Relaxed point defects in SnO2 (P42/mnm)

Each is one defect in a periodic cell, named by the atoms that it adds and removes. Nearby atoms may have rearranged, and its site needn't be the most stable one. Unless it was free, the lattice is the bulk crystal's, which may come from another functional.

One O vacancy (O47Sn24, charge +2), loosely relaxed in r2SCAN+rVV10:
71
Lattice="9.4894 0 0 0 9.4894 0 0 0 9.5955" pbc="T T T"
O 6.211 1.42 0.001
O 3.209 3.206 0.001
O 8.005 3.325 0.001
Sn 4.739 4.734 0.001
Sn 9.473 4.749 0.002
O 1.424 6.206 0.001
O 6.172 6.169 0.001
O 3.327 8.002 0.001
O 7.967 7.965 0.001
Sn 9.349 9.348 0.001
Sn 4.752 9.471 0.001
O 8.662 0.986 1.545
O 0.988 8.656 1.545
O 3.756 0.914 1.572
Sn 7.114 2.378 1.594
O 0.918 3.754 1.573
O 5.608 3.781 1.6
O 3.784 5.603 1.6
O 8.565 5.652 1.605
Sn 2.382 7.109 1.595
Sn 7.08 7.076 1.616
O 5.654 8.561 1.604
Sn 2.494 2.49 1.731
Sn 0.025 0.022 3.192
O 6.201 1.426 3.18
O 1.476 1.472 3.175
O 8.034 3.281 3.194
Sn 9.475 4.735 3.205
Sn 4.783 4.78 3.221
O 1.429 6.197 3.18
O 6.214 6.21 3.224
O 3.285 8.031 3.194
O 8.064 8.062 3.155
Sn 4.739 9.471 3.204
O 3.341 3.337 3.295
O 3.818 0.916 4.798
O 8.595 0.935 4.799
Sn 2.354 2.349 4.8
Sn 7.109 2.351 4.799
O 0.92 3.813 4.799
O 5.702 3.836 4.799
O 3.84 5.698 4.799
O 8.572 5.681 4.799
Sn 2.357 7.104 4.799
Sn 7.173 7.169 4.799
O 0.939 8.59 4.799
O 5.684 8.569 4.798
O 3.341 3.338 6.302
Sn 0.025 0.022 6.406
O 6.201 1.426 6.417
O 1.476 1.472 6.424
O 8.034 3.282 6.403
Sn 9.475 4.734 6.392
Sn 4.784 4.78 6.376
O 1.43 6.196 6.417
O 6.214 6.21 6.374
O 3.284 8.032 6.403
O 8.066 8.062 6.442
Sn 4.739 9.472 6.392
Sn 2.495 2.491 7.865
O 3.758 0.915 8.025
Sn 7.114 2.377 8.003
O 0.918 3.753 8.026
O 5.607 3.78 7.998
O 3.785 5.603 7.998
O 8.566 5.652 7.993
Sn 2.382 7.109 8.002
Sn 7.08 7.076 7.981
O 5.655 8.562 7.992
O 8.661 0.985 8.052
O 0.987 8.655 8.053

One O vacancy (O47Sn24, charge +1, atomic moments summing to 0.7 μB), loosely relaxed in r2SCAN+rVV10:
71
Lattice="9.4894 0 0 0 9.4894 0 0 0 9.5955" pbc="T T T"
O 6.215 1.428 0.001
O 3.265 3.263 0.001
O 8.013 3.323 0.001
Sn 4.749 4.745 0.001
Sn 9.474 4.759 0.001
O 1.432 6.211 0.001
O 6.189 6.186 0.001
O 3.326 8.01 0.001
O 8.017 8.015 0.001
Sn 9.434 9.43 0.001
Sn 4.762 9.471 0.001
O 3.786 0.898 1.581
O 8.634 0.974 1.575
Sn 2.404 2.402 1.638
Sn 7.117 2.382 1.596
O 0.901 3.787 1.58
O 5.64 3.803 1.6
O 3.809 5.637 1.601
O 8.564 5.667 1.605
Sn 2.386 7.113 1.596
Sn 7.098 7.095 1.609
O 0.981 8.632 1.573
O 5.669 8.561 1.605
Sn 0.017 0.012 3.2
O 6.2 1.434 3.184
O 1.464 1.457 3.204
O 3.306 3.302 3.211
O 8.031 3.291 3.202
Sn 9.48 4.739 3.202
Sn 4.76 4.755 3.208
O 1.436 6.199 3.184
O 6.204 6.2 3.215
O 3.294 8.028 3.203
O 8.056 8.053 3.173
Sn 4.742 9.477 3.202
O 3.83 0.924 4.8
O 8.576 0.925 4.798
Sn 2.378 2.373 4.799
Sn 7.106 2.356 4.799
O 0.927 3.825 4.797
O 5.667 3.814 4.799
O 3.819 5.663 4.798
O 8.572 5.677 4.799
Sn 2.361 7.102 4.799
Sn 7.149 7.146 4.799
O 0.929 8.571 4.799
O 5.68 8.568 4.798
Sn 0.016 0.013 6.398
O 6.203 1.431 6.414
O 1.46 1.46 6.394
O 3.306 3.304 6.386
O 8.031 3.291 6.394
Sn 9.481 4.738 6.395
Sn 4.759 4.756 6.389
O 1.438 6.196 6.413
O 6.203 6.2 6.383
O 3.295 8.028 6.395
O 8.056 8.054 6.424
Sn 4.743 9.476 6.396
O 3.79 0.899 8.017
O 8.636 0.977 8.025
Sn 2.405 2.401 7.959
Sn 7.117 2.382 8.001
O 0.9 3.783 8.017
O 5.641 3.804 7.997
O 3.808 5.637 7.998
O 8.565 5.666 7.992
Sn 2.386 7.113 8.001
Sn 7.099 7.095 7.988
O 0.978 8.629 8.023
O 5.669 8.56 7.993

One Sn vacancy (O48Sn23, charge -4), loosely relaxed in r2SCAN+rVV10:
71
Lattice="9.4894 0 0 0 9.4894 0 0 0 9.5955" pbc="T T T"
Sn 4.747 0 -0.001
O 1.476 1.473 -0.001
O 6.132 1.499 -0.001
O 3.323 3.32 -0.001
Sn 0.003 4.745 -0.001
O 1.502 6.129 -0.001
O 3.363 7.991 -0.001
O 3.828 0.908 1.612
Sn 2.322 2.319 1.563
Sn 7.145 2.348 1.6
O 0.91 3.825 1.611
O 5.676 3.814 1.608
O 3.818 5.674 1.609
O 8.584 5.664 1.611
Sn 2.351 7.142 1.6
Sn 7.17 7.168 1.563
O 5.666 8.581 1.611
O 8.516 0.991 1.733
O 0.985 8.505 1.735
Sn 0.002 0 3.12
Sn 4.748 -0.001 3.202
O 1.472 1.466 3.225
O 6.117 1.505 3.227
O 3.292 3.29 3.178
O 7.982 3.38 3.229
Sn 0.003 4.745 3.202
Sn 4.747 4.744 3.19
O 1.512 6.111 3.229
O 6.202 6.199 3.179
O 3.38 7.981 3.229
O 8.022 8.024 3.222
O 3.801 0.899 4.797
O 8.575 0.918 4.797
Sn 2.387 2.383 4.797
Sn 7.139 2.353 4.796
O 0.9 3.795 4.797
O 5.662 3.826 4.797
O 3.83 5.662 4.797
O 8.596 5.695 4.797
Sn 2.355 7.137 4.798
Sn 7.11 7.107 4.797
O 0.918 8.571 4.797
O 5.695 8.591 4.797
Sn 4.748 -0.001 6.392
O 1.471 1.467 6.37
O 6.116 1.508 6.365
O 3.292 3.29 6.416
O 7.982 3.379 6.364
Sn 0.003 4.745 6.392
Sn 4.747 4.745 6.403
O 1.512 6.111 6.365
O 6.202 6.199 6.415
O 3.38 7.982 6.365
O 8.023 8.024 6.37
Sn 0.002 0 6.474
O 8.51 0.988 7.86
O 0.984 8.505 7.861
O 3.828 0.908 7.982
Sn 2.322 2.319 8.031
Sn 7.144 2.349 7.994
O 0.91 3.825 7.983
O 5.676 3.814 7.984
O 3.817 5.674 7.985
O 8.585 5.665 7.983
Sn 2.35 7.143 7.994
Sn 7.171 7.169 8.03
O 5.667 8.581 7.983
O 7.991 3.363 9.594
Sn 4.747 4.744 9.594
O 6.17 6.168 9.594
O 8.017 8.015 9.594

One Sn vacancy (O48Sn23, charge -3, atomic moments summing to 0.8 μB), loosely relaxed in r2SCAN+rVV10:
71
Lattice="9.4894 0 0 0 9.4894 0 0 0 9.5955" pbc="T T T"
Sn 4.748 0 -0.001
O 1.456 1.453 -0.001
O 6.137 1.494 -0.001
O 3.313 3.312 -0.001
Sn 0.003 4.745 -0.001
O 1.497 6.134 -0.001
O 3.358 7.997 -0.001
O 3.821 0.907 1.606
Sn 2.331 2.329 1.57
Sn 7.14 2.353 1.595
O 0.908 3.818 1.606
O 5.674 3.816 1.606
O 3.82 5.672 1.607
O 8.586 5.671 1.606
Sn 2.357 7.136 1.596
Sn 7.161 7.159 1.569
O 5.673 8.582 1.606
O 8.524 0.975 1.703
O 0.975 8.516 1.704
Sn 0.003 -0.001 3.129
Sn 4.748 0 3.2
O 1.467 1.462 3.218
O 6.132 1.496 3.219
O 3.291 3.289 3.181
O 7.994 3.363 3.22
Sn 0.003 4.745 3.2
Sn 4.748 4.744 3.192
O 1.5 6.128 3.22
O 6.203 6.199 3.181
O 3.364 7.994 3.22
O 8.028 8.028 3.216
O 3.804 0.901 4.797
O 8.576 0.917 4.797
Sn 2.384 2.38 4.797
Sn 7.137 2.355 4.797
O 0.903 3.798 4.797
O 5.665 3.825 4.797
O 3.829 5.664 4.796
O 8.594 5.691 4.797
Sn 2.357 7.135 4.797
Sn 7.113 7.109 4.797
O 0.918 8.572 4.798
O 5.693 8.588 4.797
Sn 4.748 0 6.394
O 1.467 1.461 6.377
O 6.132 1.496 6.374
O 3.291 3.29 6.413
O 7.995 3.363 6.373
Sn 0.004 4.745 6.394
Sn 4.746 4.746 6.401
O 1.501 6.128 6.374
O 6.203 6.2 6.412
O 3.363 7.993 6.374
O 8.028 8.027 6.377
Sn 0.002 0 6.465
O 8.52 0.975 7.89
O 0.973 8.517 7.892
O 3.822 0.907 7.988
Sn 2.332 2.329 8.024
Sn 7.138 2.355 7.998
O 0.909 3.817 7.988
O 5.673 3.816 7.987
O 3.819 5.673 7.987
O 8.586 5.671 7.987
Sn 2.355 7.137 7.999
Sn 7.162 7.159 8.024
O 5.673 8.582 7.988
O 7.997 3.357 9.594
Sn 4.747 4.744 9.594
O 6.179 6.176 9.594
O 8.034 8.033 9.594

One interstitial O atom (O49Sn24, charge -2), loosely relaxed in r2SCAN+rVV10:
73
Lattice="9.4894 0 0 0 9.4894 0 0 0 9.5955" pbc="T T T"
Sn 0.036 4.729 0.005
Sn 4.716 4.757 0.009
Sn 4.578 0.011 0.06
Sn 0.205 9.47 0.072
O 2.313 9.488 0.82
Sn 2.347 2.162 1.521
Sn 2.375 7.324 1.531
O 8.625 0.94 1.605
Sn 7.115 2.349 1.591
O 0.966 3.812 1.601
O 5.684 3.831 1.6
O 8.551 5.646 1.6
O 3.78 5.68 1.599
Sn 7.139 7.141 1.593
O 5.624 8.548 1.605
O 4.204 1.245 1.72
O 0.495 8.19 1.753
Sn 4.817 0.029 3.229
O 1.431 1.384 3.205
O 3.22 3.29 3.169
O 8.073 3.306 3.188
Sn 4.682 4.73 3.164
Sn 0.063 4.758 3.168
O 1.539 6.181 3.178
O 6.165 6.178 3.186
O 3.31 8.107 3.201
Sn 9.42 9.453 3.235
O 6.344 1.393 3.256
O 7.87 8.111 3.267
O 3.837 0.94 4.808
O 8.593 0.933 4.85
Sn 2.348 2.363 4.759
Sn 7.176 2.406 4.81
O 0.902 3.829 4.807
O 5.683 3.814 4.76
O 3.848 5.661 4.808
O 8.554 5.677 4.759
Sn 2.399 7.125 4.762
Sn 7.055 7.08 4.811
O 0.911 8.548 4.814
O 5.635 8.553 4.85
O 3.317 3.257 6.345
O 1.435 6.232 6.346
Sn 4.733 0.029 6.428
O 1.433 1.463 6.376
O 6.192 1.482 6.388
O 8.053 3.31 6.43
Sn 4.781 4.683 6.385
Sn 9.457 4.808 6.382
O 6.186 6.179 6.434
O 3.317 8.025 6.378
O 8.042 8.007 6.386
Sn 0.011 9.463 6.43
O 0.996 3.987 7.927
O 3.764 5.519 7.935
O 8.558 0.837 8.014
O 3.75 0.927 7.999
Sn 7.139 2.315 8.023
Sn 2.34 2.441 7.957
O 5.683 3.793 8.01
O 8.554 5.693 8.009
Sn 2.407 7.053 7.961
Sn 7.108 7.174 8.026
O 0.993 8.554 7.989
O 5.682 8.649 8.008
O 1.098 1.854 9.441
O 3.632 7.671 9.458
O 6.197 1.41 9.592
O 3.312 3.24 9.587
O 8.033 3.31 9.59
O 1.437 6.248 9.587
O 6.204 6.183 9.593
O 8.046 8.083 9.59

One interstitial O atom (O49Sn24, charge -1, atomic moments summing to 0.9 μB), loosely relaxed in r2SCAN+rVV10:
73
Lattice="9.4894 0 0 0 9.4894 0 0 0 9.5955" pbc="T T T"
Sn 4.757 4.776 0.002
O 6.22 6.219 0.001
Sn 0.075 9.484 0.014
O 1.781 9.218 1.135
O 8.616 0.922 1.597
O 3.939 1.008 1.578
Sn 2.345 2.311 1.553
Sn 7.149 2.381 1.588
O 0.951 3.841 1.591
O 5.692 3.831 1.592
O 8.548 5.631 1.597
O 3.812 5.686 1.587
Sn 7.167 7.147 1.613
Sn 2.35 7.204 1.577
O 5.685 8.574 1.595
O 0.356 7.97 1.899
Sn 4.781 0.012 3.191
O 1.415 1.454 3.199
O 6.241 1.451 3.198
O 3.28 3.28 3.164
O 8.083 3.293 3.19
Sn 4.716 4.749 3.17
Sn 0.046 4.758 3.187
O 1.591 6.093 3.218
O 6.19 6.185 3.186
O 3.311 8.065 3.194
Sn 9.457 9.468 3.224
O 7.84 8.166 3.28
O 3.829 0.945 4.773
O 8.588 0.94 4.826
Sn 2.362 2.378 4.766
Sn 7.15 2.392 4.789
O 0.917 3.828 4.807
O 5.691 3.827 4.764
O 3.869 5.674 4.809
O 8.576 5.699 4.765
Sn 2.409 7.118 4.782
Sn 7.069 7.108 4.811
O 0.938 8.56 4.803
O 5.622 8.564 4.824
Sn 4.729 0.041 6.393
O 1.468 1.465 6.384
O 6.192 1.486 6.384
O 3.336 3.277 6.352
O 8.055 3.319 6.396
Sn 4.787 4.716 6.385
Sn 9.485 4.795 6.38
O 1.462 6.224 6.375
O 6.21 6.184 6.419
O 3.315 8.048 6.385
O 8.06 8.027 6.384
Sn 0.027 9.483 6.404
O 0.981 3.927 7.944
O 3.798 0.919 8.013
O 8.574 0.893 7.987
Sn 2.395 2.436 7.964
Sn 7.152 2.362 7.993
O 5.7 3.82 8.002
O 3.816 5.605 7.955
O 8.571 5.686 7.999
Sn 2.418 7.104 7.979
Sn 7.134 7.148 8
O 0.972 8.57 7.984
O 5.716 8.622 7.953
O 1.28 1.719 9.48
O 3.529 7.857 9.519
O 6.234 1.445 9.588
O 3.332 3.297 9.588
O 8.071 3.303 9.58
Sn 0.037 4.749 9.584
O 1.455 6.237 9.58
O 8.034 8.087 9.575
Sn 4.779 9.474 9.581

One interstitial Sn atom (O48Sn25, charge +4), loosely relaxed in r2SCAN+rVV10:
73
Lattice="9.4894 0 0 0 9.4894 0 0 0 9.5955" pbc="T T T"
Sn 2.392 0.003 0.001
Sn 9.057 0.132 0
O 6.38 1.441 0
O 1.301 1.647 0.001
O 8.106 3.238 0
O 3.343 3.297 0
Sn 9.465 4.73 0
Sn 4.794 4.762 0
O 1.425 6.2 0
O 6.155 6.254 0
O 3.472 7.846 0
O 7.86 8.073 0
Sn 5.216 9.359 -0.001
O 3.728 0.81 1.396
O 1.042 8.689 1.395
Sn 7.128 2.457 1.649
O 0.962 3.938 1.623
O 5.702 3.863 1.593
O 3.806 5.557 1.622
O 8.562 5.636 1.59
Sn 7.134 7.039 1.649
O 8.525 0.953 1.703
Sn 2.421 2.589 1.662
Sn 2.345 6.906 1.662
O 5.731 8.54 1.707
O 1.502 1.47 3.128
O 3.264 8.025 3.127
Sn 0.057 0.022 3.211
O 6.098 1.482 3.161
O 8.052 3.272 3.241
Sn 9.448 4.743 3.236
Sn 4.805 4.753 3.236
O 6.206 6.223 3.239
O 8.16 8.012 3.162
Sn 4.707 9.475 3.211
O 3.402 3.257 3.257
O 1.366 6.236 3.257
O 3.747 0.848 4.797
O 8.57 0.903 4.798
Sn 7.079 2.31 4.798
Sn 2.362 2.352 4.799
O 0.947 3.819 4.798
O 5.721 3.831 4.798
O 3.821 5.676 4.798
O 8.535 5.667 4.798
Sn 2.404 7.142 4.799
Sn 7.172 7.186 4.798
O 1.018 8.648 4.798
O 5.684 8.594 4.797
O 3.402 3.257 6.34
O 1.365 6.236 6.339
Sn 0.057 0.022 6.384
O 6.098 1.482 6.435
O 8.053 3.271 6.354
Sn 9.449 4.743 6.36
Sn 4.805 4.753 6.36
O 6.206 6.222 6.356
O 8.16 8.012 6.433
Sn 4.707 9.475 6.384
O 1.502 1.469 6.468
O 3.264 8.026 6.469
O 8.524 0.952 7.893
Sn 7.129 2.458 7.947
Sn 2.421 2.587 7.934
Sn 2.345 6.906 7.933
Sn 7.134 7.038 7.946
O 5.73 8.538 7.888
O 0.962 3.937 7.972
O 5.701 3.862 8.003
O 3.806 5.558 7.974
O 8.561 5.634 8.005
O 3.729 0.811 8.2
O 1.044 8.69 8.203

One interstitial Sn atom (O48Sn25, charge +2), relaxed in r2SCAN+rVV10:
73
Lattice="9.4894 0 0 0 9.4894 0 0 0 9.5955" pbc="T T T"
Sn 2.395 0.004 0.002
Sn 9.057 0.142 0.002
O 6.353 1.458 0
O 1.289 1.654 0.001
O 8.114 3.229 0.001
O 3.354 3.304 0.002
Sn 9.472 4.72 0
Sn 4.79 4.768 0.001
O 6.146 6.263 0
O 3.489 7.84 0
O 7.869 8.064 -0.001
O 3.718 0.818 1.419
O 1.045 8.68 1.404
Sn 7.122 2.454 1.649
O 0.971 3.945 1.63
O 5.717 3.878 1.592
O 3.802 5.556 1.631
O 8.55 5.623 1.59
O 8.495 0.942 1.72
Sn 2.425 2.583 1.664
Sn 2.342 6.91 1.662
Sn 7.136 7.037 1.651
O 5.755 8.544 1.724
O 1.483 1.482 3.136
O 3.277 8.016 3.135
Sn 0.058 0.015 3.213
O 6.086 1.5 3.168
O 8.059 3.271 3.24
Sn 9.447 4.745 3.237
Sn 4.806 4.751 3.236
O 6.201 6.221 3.243
O 8.17 7.995 3.168
Sn 4.701 9.485 3.209
O 3.403 3.265 3.264
O 1.365 6.229 3.263
O 3.736 0.853 4.799
O 8.557 0.89 4.801
Sn 7.085 2.311 4.798
Sn 2.353 2.355 4.798
O 0.946 3.825 4.795
O 5.733 3.836 4.797
O 3.822 5.672 4.8
O 8.522 5.663 4.799
Sn 2.411 7.141 4.798
Sn 7.167 7.19 4.798
O 1.028 8.644 4.797
O 5.696 8.61 4.795
O 3.403 3.265 6.332
O 1.365 6.229 6.333
Sn 0.06 0.014 6.385
O 6.089 1.5 6.428
O 8.06 3.27 6.354
Sn 9.448 4.745 6.358
Sn 4.806 4.752 6.361
O 6.202 6.22 6.353
O 8.172 7.994 6.428
Sn 4.703 9.485 6.383
O 1.485 1.48 6.461
O 3.279 8.017 6.46
O 8.498 0.944 7.881
Sn 7.123 2.454 7.946
Sn 2.426 2.584 7.933
Sn 2.343 6.911 7.933
Sn 7.138 7.037 7.944
O 5.758 8.544 7.864
O 0.968 3.941 7.963
O 5.717 3.878 8.002
O 3.799 5.552 7.969
O 8.55 5.623 8.008
O 3.726 0.818 8.188
O 1.053 8.682 8.182
O 1.416 6.19 9.594
Sn 5.227 9.337 9.592

One interstitial Sn atom (O48Sn25, charge +3, atomic moments summing to 0.9 μB), loosely relaxed in r2SCAN+rVV10:
73
Lattice="9.4894 0 0 0 9.4894 0 0 0 9.5955" pbc="T T T"
Sn 2.388 0.004 0.001
Sn 9.057 0.137 0.002
O 6.375 1.447 0
O 1.294 1.652 0
O 8.107 3.24 0
O 3.347 3.3 0.001
Sn 9.467 4.729 0
Sn 4.791 4.764 0.001
O 1.42 6.196 -0.001
O 6.153 6.254 0
O 3.476 7.843 0
O 7.875 8.06 0
O 3.724 0.813 1.405
O 1.043 8.684 1.401
Sn 7.128 2.457 1.65
O 0.964 3.941 1.625
O 5.706 3.867 1.593
O 3.803 5.556 1.626
O 8.555 5.63 1.592
Sn 7.134 7.039 1.649
O 8.513 0.95 1.712
Sn 2.421 2.585 1.663
Sn 2.343 6.909 1.663
O 5.744 8.543 1.712
O 1.494 1.474 3.132
O 3.272 8.021 3.131
Sn 0.058 0.018 3.213
O 6.095 1.489 3.163
O 8.054 3.273 3.242
Sn 9.449 4.744 3.237
Sn 4.804 4.752 3.236
O 6.203 6.222 3.24
O 8.162 8.005 3.165
Sn 4.705 9.479 3.21
O 3.401 3.262 3.26
O 1.366 6.232 3.26
O 3.745 0.851 4.798
O 8.565 0.898 4.799
Sn 7.082 2.309 4.798
Sn 2.359 2.351 4.798
O 0.946 3.821 4.797
O 5.725 3.832 4.797
O 3.821 5.675 4.799
O 8.529 5.665 4.798
Sn 2.408 7.143 4.798
Sn 7.17 7.187 4.798
O 1.022 8.644 4.797
O 5.69 8.599 4.796
O 3.401 3.262 6.336
O 1.366 6.232 6.336
Sn 0.059 0.018 6.384
O 6.096 1.489 6.433
O 8.055 3.272 6.353
Sn 9.449 4.744 6.359
Sn 4.804 4.752 6.36
O 6.204 6.221 6.356
O 8.163 8.005 6.431
Sn 4.706 9.478 6.384
O 1.495 1.474 6.464
O 3.272 8.021 6.464
O 8.514 0.95 7.887
Sn 7.128 2.457 7.946
Sn 2.422 2.585 7.933
Sn 2.343 6.91 7.933
Sn 7.135 7.039 7.946
O 5.745 8.543 7.88
O 0.963 3.939 7.969
O 5.706 3.867 8.002
O 3.802 5.555 7.972
O 8.555 5.63 8.005
O 3.728 0.814 8.195
O 1.047 8.685 8.191
Sn 5.214 9.356 9.594

O in place of one Sn atom (O49Sn23, charge -2), loosely relaxed in r2SCAN+rVV10:
72
Lattice="9.4894 0 0 0 9.4894 0 0 0 9.5955" pbc="T T T"
O 6.12 1.512 0.023
O 3.33 3.335 0.007
Sn 4.726 4.797 0.014
O 3.818 0.916 1.607
Sn 2.31 2.336 1.568
Sn 7.137 2.378 1.633
O 0.884 3.839 1.618
O 5.709 3.865 1.581
O 3.847 5.709 1.618
O 8.578 5.729 1.563
Sn 2.339 7.156 1.591
Sn 7.145 7.184 1.588
O 5.714 8.628 1.59
O 0.925 8.488 1.68
O 8.552 1.078 1.835
Sn 0.042 9.486 3.124
Sn 4.737 0.029 3.203
O 1.497 1.451 3.234
O 6.119 1.526 3.245
O 3.294 3.292 3.178
Sn 4.764 4.718 3.192
Sn 9.48 4.775 3.199
O 1.509 6.122 3.214
O 6.199 6.204 3.168
O 3.378 8.002 3.208
O 8.033 8.041 3.197
O 7.962 3.42 3.255
O 3.804 0.924 4.818
O 8.587 0.884 4.848
Sn 7.159 2.348 4.817
Sn 2.368 2.391 4.806
O 0.89 3.805 4.791
O 5.679 3.815 4.828
O 3.837 5.638 4.78
O 8.568 5.682 4.813
Sn 2.402 7.102 4.777
Sn 7.106 7.122 4.761
O 0.957 8.534 4.755
O 5.7 8.61 4.788
O 6.166 6.193 6.35
O 8.034 8.008 6.346
Sn 4.744 0 6.389
O 1.407 1.485 6.401
O 6.167 1.483 6.413
O 3.277 3.286 6.428
Sn 0.014 4.744 6.394
Sn 4.71 4.739 6.394
O 1.511 6.128 6.362
O 3.375 7.986 6.359
Sn 0.087 9.397 6.394
O 8.074 3.246 6.453
Sn 7.09 7.11 7.917
O 0.991 8.519 7.873
O 8.307 0.659 7.997
O 3.835 0.923 7.976
Sn 2.331 2.336 8.043
Sn 7.051 2.398 8.033
O 0.92 3.846 7.984
O 5.682 3.893 8.001
O 3.85 5.712 7.986
O 8.556 5.679 7.985
Sn 2.357 7.142 7.989
O 5.678 8.586 7.987
O 8.553 0.103 9.313
O 8.052 8.14 9.446
Sn 4.715 0.013 9.593
O 1.444 1.504 9.591
O 8.031 3.306 9.581
Sn 0.016 4.744 9.586
O 1.506 6.134 9.582
O 6.242 6.251 9.584
O 3.365 7.992 9.589

O in place of one Sn atom (O49Sn23, charge -4), loosely relaxed in r2SCAN+rVV10:
72
Lattice="9.4894 0 0 0 9.4894 0 0 0 9.5955" pbc="T T T"
O 6.095 1.491 0.003
O 3.348 7.961 0.019
O 8.017 8.008 -0.001
Sn 4.705 9.483 0.026
O 1.746 0.895 0.418
Sn 2.379 2.333 1.637
Sn 7.129 2.325 1.594
O 0.915 3.769 1.588
O 5.643 3.784 1.605
O 3.79 5.624 1.603
O 8.581 5.62 1.598
Sn 2.328 7.097 1.602
Sn 7.185 7.154 1.559
O 5.661 8.55 1.609
O 3.915 0.943 1.676
O 8.512 0.974 1.711
O 0.829 8.291 1.82
Sn 9.466 9.48 3.118
O 1.454 1.444 3.24
O 6.131 1.486 3.245
O 3.294 3.296 3.221
O 7.975 3.355 3.218
Sn 0.005 4.707 3.184
Sn 4.753 4.747 3.197
O 1.549 6.029 3.243
O 6.193 6.192 3.166
O 3.361 7.974 3.208
O 7.964 8.042 3.235
Sn 4.777 9.452 3.222
O 3.772 0.866 4.793
O 8.56 0.902 4.801
Sn 7.135 2.344 4.806
Sn 2.353 2.352 4.795
O 0.874 3.777 4.8
O 5.686 3.848 4.794
O 3.843 5.678 4.799
O 8.566 5.67 4.758
Sn 2.345 7.134 4.787
Sn 7.093 7.09 4.796
O 0.909 8.566 4.794
O 5.679 8.571 4.834
O 6.024 1.554 6.348
O 1.478 6.141 6.347
Sn 4.709 0.004 6.408
O 1.441 1.461 6.352
O 3.304 3.287 6.369
O 7.985 3.349 6.387
Sn 4.749 4.753 6.396
Sn 9.453 4.776 6.37
O 6.189 6.197 6.427
O 3.361 7.97 6.375
O 8.054 7.953 6.357
Sn 9.481 9.467 6.478
O 8.273 0.809 7.774
O 0.958 3.93 7.914
O 0.981 8.52 7.887
O 3.769 0.911 8.005
Sn 7.098 2.324 7.991
Sn 2.338 2.381 7.954
O 5.628 3.792 7.99
O 3.779 5.637 7.987
O 8.545 5.652 7.985
Sn 2.325 7.129 7.998
Sn 7.158 7.186 8.033
O 5.625 8.582 7.995
O 0.883 1.762 9.158
O 3.263 3.259 9.594
O 7.965 3.343 9.572
Sn 4.724 4.723 9.594
Sn 9.487 4.702 9.567
O 1.488 6.1 9.592
O 6.15 6.156 9.593

O in place of one Sn atom (O49Sn23, charge -1, atomic moments summing to 0.9 μB), loosely relaxed in r2SCAN+rVV10:
72
Lattice="9.4894 0 0 0 9.4894 0 0 0 9.5955" pbc="T T T"
O 6.145 1.49 0.018
O 3.33 3.339 0.003
Sn 4.717 4.81 0.014
O 3.826 0.921 1.605
Sn 2.319 2.342 1.559
Sn 7.105 2.401 1.626
O 0.887 3.842 1.614
O 5.701 3.884 1.584
O 3.846 5.719 1.62
O 8.572 5.731 1.572
Sn 2.337 7.161 1.593
Sn 7.115 7.155 1.633
O 0.905 8.488 1.642
O 5.707 8.615 1.594
O 8.477 0.99 1.733
Sn 0.044 9.471 3.101
Sn 4.734 0.029 3.204
O 1.459 1.462 3.212
O 6.136 1.518 3.239
O 3.285 3.283 3.177
O 8.005 3.362 3.236
Sn 4.741 4.715 3.201
Sn 9.487 4.774 3.2
O 1.503 6.134 3.213
O 6.186 6.189 3.195
O 3.362 8.015 3.207
O 8.031 8.038 3.206
O 0.954 8.535 4.742
O 3.808 0.938 4.817
O 8.587 0.883 4.807
Sn 2.352 2.386 4.799
Sn 7.157 2.35 4.823
O 0.893 3.815 4.795
O 5.68 3.805 4.83
O 3.83 5.638 4.788
O 8.555 5.67 4.814
Sn 2.403 7.103 4.779
Sn 7.101 7.123 4.775
O 5.691 8.609 4.792
Sn 4.741 0.006 6.392
O 6.224 1.447 6.44
O 1.392 1.484 6.398
O 3.271 3.281 6.423
Sn 4.705 4.733 6.393
Sn 0.016 4.751 6.399
O 1.498 6.15 6.369
O 6.166 6.188 6.352
O 3.349 8.008 6.366
O 8.027 8.033 6.359
Sn 0.08 9.407 6.354
O 8.089 3.23 6.464
Sn 7.079 7.108 7.913
O 0.973 8.531 7.862
O 3.841 0.933 7.977
Sn 2.33 2.341 8.039
Sn 7.05 2.423 8.047
O 0.919 3.854 7.989
O 5.681 3.906 8.007
O 3.854 5.719 7.984
O 8.559 5.701 7.993
Sn 2.361 7.142 7.991
O 5.667 8.575 7.986
O 8.384 0.651 8.104
O 8.817 9.449 9.276
O 7.994 8.243 9.47
Sn 4.713 0.008 9.592
O 1.44 1.502 9.588
O 8.03 3.316 9.592
Sn 0.019 4.753 9.591
O 1.494 6.155 9.58
O 6.256 6.277 9.592
O 3.349 8.002 9.587
